Relaxed surfaces of GaC3Hf4 (R-3m)

Miller indices refer to the conventional cell with roughly a = 3.3 Å, c = 36.8 Å. A slab's termination, or an adsorbate's site, needn't be the most stable one. Unless it was free, the lattice is the bulk crystal's, which may come from another functional.

A (01-18) slab (15 C, 5 Ga and 20 Hf atoms), relaxed in r2SCAN:
40
Lattice="3.2906 0 0 0 14.3931 0 0 0 25.3997" pbc="T T F"
Hf 0 4.39 7.523
C 1.645 2.967 7.69
Ga 1.645 6.772 7.831
Hf 0 1.262 7.927
C 1.645 14.095 7.905
C 1.645 10.804 8.047
Hf 0 12.511 8.101
Hf 0 9.348 8.209
Hf 1.645 3.056 9.989
Ga 0 5.51 10.074
C 0 1.52 10.151
C 0 12.594 10.304
Hf 1.645 14.222 10.263
C 0 9.285 10.416
Hf 1.645 10.998 10.423
Hf 1.645 7.803 10.603
Hf 0 1.539 12.44
Hf 0 12.675 12.606
C 1.645 14.391 12.578
Ga 1.645 3.861 12.7
C 1.645 11.058 12.7
C 1.645 7.724 12.822
Hf 0 9.44 12.794
Hf 0 6.183 12.959
Hf 1.645 14.312 14.796
Hf 1.645 11.117 14.977
C 0 12.831 14.984
Hf 1.645 7.893 15.137
C 0 9.521 15.096
C 0 6.202 15.249
Ga 0 2.212 15.326
Hf 1.645 4.666 15.411
Hf 0 12.767 17.191
Hf 0 9.604 17.299
C 1.645 11.311 17.353
Hf 0 6.46 17.472
C 1.645 8.02 17.495
Ga 1.645 0.95 17.569
C 1.645 4.755 17.71
Hf 0 3.332 17.876

A (0001) slab (3 C, 1 Ga and 4 Hf atoms), relaxed in r2SCAN with the first 3 atoms held:
8
Lattice="3.2906 0 0 -1.6453 2.8497 0 0 0 25.0146" pbc="T T F"
C 0 0 11.403
Hf 1.645 0.95 12.702
C 0 1.9 14.13
Hf 0 0 7.53
C 1.645 0.95 8.655
Hf 0 1.9 10.123
Hf 0 0 15.301
Ga 1.645 0.95 17.489

A (0 1 -1 29) slab (27 C, 9 Ga and 36 Hf atoms), relaxed in r2SCAN with the first 37 atoms held:
72
Lattice="3.2906 0 0 1.6453 30.1374 0 0 0 29.0697" pbc="T T F"
Hf 1.645 8.832 11.869
Hf 1.645 25.572 12.123
C 1.645 4.832 12.223
Hf 3.291 14.229 12.323
Hf 1.645 0.832 12.577
C 3.291 10.279 12.79
Ga 3.291 18.598 12.801
C 3.291 26.917 12.813
Hf 3.291 6.227 13.025
Hf 3.291 22.967 13.279
C 3.291 2.227 13.379
Hf 1.645 11.624 13.479
Hf 1.645 28.365 13.733
C 1.645 7.674 13.945
Ga 1.645 15.993 13.957
C 1.645 24.312 13.969
Hf 1.645 3.622 14.181
Hf 1.645 20.362 14.435
C 3.291 29.76 14.535
Hf 3.291 9.02 14.635
Hf 3.291 25.76 14.889
C 3.291 5.07 15.101
Ga 3.291 13.389 15.113
C 3.291 21.707 15.124
Hf 3.291 1.017 15.337
Hf 3.291 17.757 15.591
C 1.645 27.155 15.691
Hf 1.645 6.415 15.791
Hf 1.645 23.155 16.045
C 1.645 2.465 16.257
Ga 1.645 10.784 16.269
C 1.645 19.103 16.28
Hf 3.291 28.55 16.492
Hf 1.645 15.153 16.747
C 3.291 24.55 16.846
Hf 3.291 3.81 16.946
Hf 3.291 20.55 17.201
Hf 3.291 5.948 7.579
C 1.645 7.218 8.197
Hf 1.645 3.288 8.672
Hf 3.291 8.653 9.191
C 3.291 4.615 9.325
Hf 3.291 0.656 9.821
C 1.645 10.079 9.892
Hf 1.645 6.061 10.296
C 1.645 1.993 10.46
Hf 3.291 11.372 10.813
C 3.291 7.454 11.049
Hf 3.291 28.179 10.979
Hf 3.291 3.449 11.433
C 1.645 12.945 11.617
C 1.645 29.515 11.623
Ga 1.645 21.105 11.752
Ga 3.291 8.016 17.446
C 1.645 29.964 17.399
C 3.291 16.43 17.462
Hf 1.645 25.935 17.63
C 1.645 21.93 18.021
Hf 1.645 1.17 18.063
Hf 1.645 18.008 18.255
Ga 1.645 5.734 18.512
C 3.291 27.359 18.591
Hf 3.291 23.325 18.777
C 3.291 19.308 19.174
Hf 1.645 28.721 19.243
C 1.645 24.779 19.752
Hf 1.645 20.734 19.879
Ga 3.291 1.762 20.266
Hf 3.291 26.11 20.395
C 3.291 22.171 20.871
Ga 3.291 30.092 21.075
Hf 1.645 23.44 21.496

A (0 1 -1 11) slab (30 C, 10 Ga and 40 Hf atoms), relaxed in r2SCAN:
80
Lattice="3.2906 0 0 0 32.1617 0 0 0 25.8307" pbc="T T F"
Ga 0 32.07 7.633
Hf 1.645 2.261 8.239
Hf 0 18.748 8.2
C 0 3.734 8.263
C 1.645 20.159 8.311
Hf 1.645 5.431 8.527
C 0 7.031 8.525
Hf 1.645 8.584 8.744
C 0 10.321 8.711
Hf 0 21.864 8.706
Hf 1.645 11.759 8.754
C 1.645 23.431 8.812
Hf 0 24.985 9.136
C 1.645 26.704 9.25
Ga 1.645 30.563 9.236
Ga 0 14.153 9.34
Hf 0 28.163 9.379
Hf 1.645 16.634 10.187
C 0 18.168 10.296
C 1.645 1.944 10.447
Hf 0 0.439 10.462
Hf 0 3.634 10.644
C 1.645 5.24 10.724
Hf 1.645 19.872 10.683
Hf 0 6.865 10.882
C 0 21.461 10.869
C 1.645 8.555 10.99
Hf 0 10.107 11.002
Hf 1.645 23.074 11.136
Ga 1.645 12.514 11.406
C 0 24.745 11.357
Hf 1.645 26.284 11.523
Ga 0 28.487 12.087
Hf 0 14.69 12.265
C 1.645 16.208 12.356
C 0 0.089 12.632
Hf 1.645 30.703 12.559
Hf 0 17.886 12.679
Hf 1.645 1.797 12.818
C 0 3.411 12.915
C 1.645 19.492 12.915
Hf 1.645 5.026 13.013
C 0 6.734 13.198
Hf 0 21.098 13.152
Hf 1.645 8.282 13.272
C 1.645 22.776 13.475
Hf 0 24.294 13.565
Ga 0 10.497 13.744
Hf 1.645 12.7 14.308
Ga 1.645 26.47 14.424
C 0 14.239 14.473
Hf 1.645 15.91 14.695
Hf 0 28.878 14.829
C 1.645 30.429 14.841
Hf 0 32.119 14.949
C 0 17.524 14.961
C 1.645 1.583 15.106
Hf 1.645 19.112 15.147
Hf 0 3.189 15.187
C 1.645 4.878 15.384
Hf 0 6.383 15.369
C 0 20.816 15.535
Hf 1.645 22.35 15.644
Hf 0 10.821 16.452
Ga 0 24.831 16.491
Ga 1.645 8.421 16.594
C 1.645 12.28 16.581
Hf 0 13.999 16.695
C 1.645 15.553 17.019
Hf 0 17.12 17.125
Hf 1.645 27.226 17.077
C 0 28.663 17.119
Hf 1.645 30.4 17.087
Hf 1.645 1.391 17.304
C 0 31.953 17.305
C 1.645 18.825 17.52
C 0 3.089 17.567
Hf 1.645 4.561 17.592
Hf 0 20.236 17.631
Ga 0 6.915 18.198

A (0 1 -1 11) slab (15 C, 5 Ga and 20 Hf atoms), relaxed in r2SCAN with the first 14 atoms held:
40
Lattice="3.2906 0 0 1.6453 16.0809 0 0 0 25.1175" pbc="T T F"
Ga 1.645 4.971 11.119
Hf 3.291 7.267 11.832
C 1.645 8.778 11.874
Hf 3.291 10.481 12.08
C 1.645 12.085 12.202
Hf 3.291 13.69 12.324
C 1.645 15.393 12.53
Hf 1.645 0.823 12.572
Ga 3.291 3.119 13.285
Hf 1.645 5.415 13.998
C 3.291 6.926 14.04
Hf 1.645 8.629 14.246
C 3.291 10.234 14.368
Hf 1.645 11.838 14.49
Hf 3.291 11.055 7.554
C 1.645 12.474 7.56
Hf 3.291 14.214 7.846
C 1.645 15.789 7.862
Hf 1.645 1.284 8.125
C 3.291 3.013 8.189
Hf 1.645 4.462 8.361
Ga 3.291 6.846 8.745
Hf 1.645 9.118 9.672
C 3.291 10.644 9.689
Hf 1.645 12.347 9.945
C 3.291 13.938 10.03
Hf 1.645 15.558 10.207
C 1.645 1.148 10.355
Hf 3.291 2.683 10.444
C 3.291 13.528 14.711
Hf 1.645 15.038 14.701
Ga 1.645 1.122 15.82
Hf 3.291 3.574 16.07
C 1.645 5.029 16.224
Hf 3.291 6.808 16.299
C 1.645 8.365 16.559
Hf 3.291 9.991 16.578
C 1.645 11.687 16.868
Hf 3.291 13.158 16.906
Ga 1.645 15.565 17.474

A (0 1 -1 14) slab (18 C, 6 Ga and 24 Hf atoms), relaxed in r2SCAN:
48
Lattice="3.2906 0 0 0 18.0629 0 0 0 26.5322" pbc="T T F"
Hf 0 9.984 7.57
C 1.645 11.374 7.792
Hf 0 13.052 8.325
Ga 0 5.492 8.49
C 1.645 14.6 8.55
Hf 0 16.119 9.006
C 1.645 17.829 9.267
Hf 1.645 7.732 9.383
Hf 0 1.207 9.54
C 0 9.245 9.618
Ga 1.645 3.641 9.859
Hf 1.645 10.907 10.137
C 0 12.475 10.446
Hf 1.645 14.059 10.861
C 0 15.701 11.21
Hf 0 5.597 11.312
C 1.645 7.116 11.5
Hf 1.645 17.214 11.472
Hf 0 8.761 11.981
Ga 0 1.326 12.258
C 1.645 10.333 12.335
Hf 0 11.919 12.682
Hf 1.645 3.441 13.103
C 1.645 13.566 13.12
C 0 4.955 13.413
Hf 0 15.08 13.429
Hf 1.645 6.602 13.85
C 0 8.188 14.197
Ga 1.645 17.196 14.274
Hf 1.645 9.76 14.552
C 0 11.405 15.033
Hf 0 1.307 15.06
Hf 1.645 12.924 15.22
C 1.645 2.82 15.322
Hf 0 4.463 15.671
C 1.645 6.046 16.086
Hf 0 7.614 16.395
Ga 0 14.88 16.673
C 1.645 9.277 16.915
Hf 1.645 17.314 16.993
Hf 0 10.789 17.149
C 0 0.692 17.266
Hf 1.645 2.402 17.526
C 0 3.921 17.982
Ga 1.645 13.029 18.042
Hf 1.645 5.469 18.208
C 0 7.147 18.74
Hf 1.645 8.537 18.963

A (0 1 -1 26) slab (27 C, 9 Ga and 36 Hf atoms), relaxed in r2SCAN with the first 38 atoms held:
72
Lattice="3.2906 0 0 0 27.5569 0 0 0 29.5801" pbc="T T F"
C 0 0.113 11.925
Hf 0 14.972 11.968
C 1.645 5.579 12.262
Ga 0 19.357 12.262
C 0 11.045 12.599
Hf 0 23.743 12.556
Hf 1.645 1.598 12.783
Hf 0 7.006 13.004
Hf 1.645 12.418 13.232
C 1.645 25.115 13.189
C 0 3.025 13.526
Ga 1.645 16.803 13.526
Hf 1.645 21.189 13.82
C 1.645 8.491 13.863
Hf 0 26.6 14.047
Hf 1.645 4.452 14.269
Hf 0 9.864 14.496
C 0 22.561 14.453
C 1.645 0.471 14.79
Ga 0 14.249 14.79
C 0 5.937 15.127
Hf 0 18.635 15.084
Hf 1.645 24.046 15.312
Hf 0 1.898 15.533
C 1.645 20.007 15.717
Hf 1.645 7.31 15.76
Ga 1.645 11.695 16.054
C 0 25.474 16.054
Hf 1.645 16.081 16.348
C 1.645 3.383 16.391
Hf 0 21.492 16.576
Hf 1.645 26.901 16.797
Hf 0 4.756 17.024
C 0 17.453 16.981
Ga 0 9.141 17.318
C 1.645 22.92 17.318
Hf 0 13.526 17.612
C 0 0.829 17.655
Hf 0 6.495 7.578
C 1.645 7.787 8.157
Ga 1.645 27.415 8.263
Hf 1.645 3.874 8.781
Hf 0 9.262 9.101
Ga 0 25.64 9.139
C 0 5.228 9.376
C 1.645 10.716 9.734
Hf 0 1.303 10.042
Hf 1.645 6.724 10.291
C 1.645 2.694 10.636
Hf 0 12.048 10.582
C 0 8.144 10.998
Ga 1.645 21.752 11.09
C 1.645 13.655 11.321
Hf 1.645 26.316 11.322
Hf 0 4.156 11.534
Hf 1.645 9.554 11.8
Hf 1.645 18.941 17.78
Hf 0 24.336 18.049
Hf 1.645 2.183 18.262
C 1.645 14.842 18.259
Ga 1.645 6.683 18.471
C 0 20.348 18.58
Hf 0 16.446 18.997
C 1.645 25.831 18.964
Hf 1.645 21.769 19.285
Hf 0 27.202 19.541
C 1.645 17.777 19.844
C 0 23.253 20.198
Hf 0 19.229 20.478
Hf 1.645 24.604 20.8
C 1.645 20.697 21.422
Hf 0 21.99 21.996

A (0 1 -1 20) slab (21 C, 7 Ga and 28 Hf atoms), relaxed in r2SCAN with the first 24 atoms held:
56
Lattice="3.2906 0 0 0 22.5907 0 0 0 27.732" pbc="T T F"
Hf 0 6.023 11.746
C 0 12.994 12.048
Hf 1.645 0.62 12.126
C 1.645 7.524 12.324
Ga 1.645 18.82 12.324
Hf 1.645 14.429 12.522
C 0 2.055 12.601
Hf 0 9.026 12.902
Hf 1.645 3.626 13.288
C 1.645 10.598 13.589
Hf 0 20.814 13.668
C 0 5.128 13.866
Ga 0 16.423 13.866
Hf 0 12.033 14.064
C 1.645 22.249 14.143
Hf 1.645 6.629 14.444
Hf 0 1.23 14.83
C 0 8.201 15.131
Hf 1.645 18.417 15.21
C 1.645 2.731 15.408
Ga 1.645 14.027 15.408
Hf 1.645 9.636 15.606
C 0 19.852 15.684
Hf 0 4.233 15.986
Hf 0 7.921 7.571
C 1.645 9.271 7.998
Hf 0 10.83 8.772
Hf 1.645 5.45 9.04
C 1.645 12.346 9.243
C 0 6.861 9.495
Hf 0 13.76 9.931
Hf 1.645 8.439 10.24
C 1.645 15.429 10.498
Hf 0 3.019 10.605
C 0 9.935 10.784
Ga 0 21.087 10.903
C 1.645 4.441 11.015
Hf 0 16.775 11.049
Hf 1.645 11.422 11.42
Hf 1.645 21.424 16.315
C 1.645 5.765 16.676
Hf 0 16.07 16.688
Ga 0 11.815 16.835
C 0 0.321 16.956
Hf 0 7.202 17.118
C 1.645 17.419 17.239
Hf 1.645 1.826 17.485
Hf 0 19.089 17.802
C 0 3.368 18.214
C 1.645 20.511 18.499
Hf 1.645 4.81 18.688
Hf 0 22.022 18.967
Ga 1.645 8.148 19.188
C 1.645 1.014 19.747
Hf 0 2.372 20.148
Ga 0 6.487 20.267

A (0 1 -1 23) slab (24 C, 8 Ga and 32 Hf atoms), relaxed in r2SCAN with the first 28 atoms held:
64
Lattice="3.2906 0 0 1.6453 25.0348 0 0 0 28.8415" pbc="T T F"
C 3.291 0.989 12.237
C 1.645 6.465 12.297
C 3.291 11.942 12.358
Hf 1.645 13.345 12.921
Hf 1.645 2.515 13.019
Hf 3.291 7.928 12.967
Ga 1.645 17.739 12.993
Hf 1.645 22.134 13.066
C 3.291 23.537 13.628
C 3.291 3.978 13.689
C 1.645 9.455 13.75
Hf 3.291 10.858 14.312
Hf 3.291 0.028 14.411
Hf 1.645 5.442 14.358
Ga 3.291 15.252 14.384
Hf 3.291 19.647 14.457
C 1.645 21.05 15.019
C 1.645 1.492 15.08
C 3.291 6.968 15.141
Hf 3.291 2.955 15.75
Hf 1.645 8.371 15.703
Ga 1.645 12.765 15.776
Hf 1.645 17.16 15.848
Hf 3.291 22.576 15.802
C 3.291 18.563 16.411
C 1.645 4.481 16.532
C 1.645 24.039 16.472
Hf 3.291 5.884 17.095
Hf 3.291 7.155 7.578
C 1.645 8.475 8.086
Hf 1.645 4.605 8.906
Hf 3.291 9.988 8.955
C 3.291 5.984 9.437
C 1.645 11.471 9.515
Hf 3.291 2.074 10.292
Hf 1.645 7.514 10.275
Hf 3.291 12.838 10.295
C 1.645 3.474 10.801
C 3.291 8.968 10.908
C 1.645 14.466 10.97
Hf 3.291 5.013 11.639
Hf 1.645 10.415 11.636
Hf 3.291 15.778 11.601
Ga 3.291 20.097 11.713
Hf 3.291 24.642 11.704
Hf 1.645 0.451 17.128
Hf 1.645 20.091 17.136
Ga 3.291 10.091 17.225
Hf 3.291 14.743 17.173
C 1.645 16.048 17.82
C 3.291 1.95 17.92
C 3.291 21.537 17.867
Hf 1.645 3.355 18.454
Ga 1.645 7.929 18.475
Hf 3.291 17.672 18.478
Hf 1.645 23.003 18.489
C 1.645 19.05 19.262
C 3.291 24.497 19.307
Hf 3.291 20.526 19.822
Hf 3.291 0.871 19.861
Ga 3.291 4.149 20.589
C 1.645 22.059 20.698
Hf 3.291 23.391 21.179
Ga 1.645 2.426 21.557

A (0 1 -1 17) slab (18 C, 6 Ga and 24 Hf atoms), relaxed in r2SCAN with the first 19 atoms held:
48
Lattice="3.2906 0 0 1.6453 20.253 0 0 0 26.3835" pbc="T T F"
C 1.645 5.633 11.304
Ga 1.645 20.056 11.472
C 3.291 14.227 11.64
Hf 3.291 7.253 11.87
Hf 1.645 15.694 12.004
C 1.645 8.794 12.332
Hf 1.645 1.894 12.66
Hf 3.291 10.335 12.794
C 3.291 3.361 13.024
Ga 3.291 17.784 13.192
C 1.645 11.954 13.36
Hf 1.645 4.98 13.59
Hf 3.291 13.422 13.724
C 3.291 6.522 14.052
Hf 1.645 19.875 14.38
Hf 1.645 8.063 14.514
C 1.645 1.089 14.744
Ga 1.645 15.512 14.912
C 3.291 9.682 15.079
Hf 3.291 8.778 7.581
Ga 3.29 4.632 7.802
C 1.645 10.164 7.878
Hf 3.291 11.804 8.534
C 1.645 13.344 8.881
Ga 1.645 3.047 9.001
Hf 1.645 6.449 9.228
Hf 3.291 14.818 9.469
C 3.29 7.93 9.585
C 1.646 16.519 9.893
Hf 1.645 9.53 10.192
Hf 3.291 17.897 10.362
C 3.291 11.072 10.607
Hf 3.291 4.179 10.978
Hf 1.645 12.611 11.132
Hf 3.291 2.7 15.249
Hf 1.645 11.184 15.44
C 1.645 4.239 15.771
Hf 3.291 17.645 16.025
Hf 3.291 5.763 16.197
Ga 3.29 13.364 16.504
C 1.645 19.032 16.462
C 1.645 7.406 16.815
Hf 1.645 0.49 16.91
Hf 3.291 8.845 17.135
C 3.291 1.949 17.498
Hf 1.645 3.498 17.844
C 3.291 5.12 18.496
Hf 1.645 6.5 18.819

A (0 1 -1 17) slab (18 C, 6 Ga and 24 Hf atoms), relaxed in r2SCAN with the first 22 atoms held:
48
Lattice="3.2906 0 0 1.6453 20.253 0 0 0 27.5714" pbc="T T F"
Hf 1.645 11.346 11.472
C 1.645 4.446 11.8
Hf 3.291 17.799 12.128
Hf 3.291 5.987 12.262
C 1.645 19.266 12.492
Ga 3.291 13.436 12.66
C 1.645 7.607 12.828
Hf 1.645 0.633 13.058
Hf 3.291 9.074 13.192
C 3.291 2.174 13.52
Hf 1.645 15.527 13.848
Hf 1.645 3.715 13.982
C 3.291 16.994 14.212
Ga 1.645 11.164 14.38
C 3.291 5.335 14.547
Hf 1.645 18.614 14.777
Hf 1.645 6.802 14.912
C 3.291 20.155 15.24
Hf 3.291 13.255 15.568
Hf 3.291 1.443 15.702
C 1.645 14.722 15.932
Ga 3.291 8.892 16.1
Ga 3.291 0.088 7.469
Hf 1.645 2.155 8.703
Ga 3.291 18.714 8.73
C 3.291 3.581 9.06
Hf 1.645 5.16 9.696
C 3.291 6.751 10.059
Hf 1.645 20.14 10.462
Hf 1.645 8.2 10.644
C 1.645 1.334 10.797
C 3.291 9.938 11.101
Ga 1.647 15.435 11.052
Hf 3.291 2.916 11.357
C 1.645 3.079 16.316
Hf 3.291 16.335 16.439
Hf 3.29 4.542 16.605
C 1.645 17.871 16.96
Hf 1.645 11.052 17.209
Hf 3.291 19.402 17.388
C 3.29 12.426 17.67
C 3.291 0.781 18.008
Hf 1.645 14.128 18.1
Hf 1.645 2.222 18.355
C 3.291 15.59 18.681
Hf 1.645 17.135 19.034
C 3.291 18.749 19.685
Hf 1.645 20.13 20.011
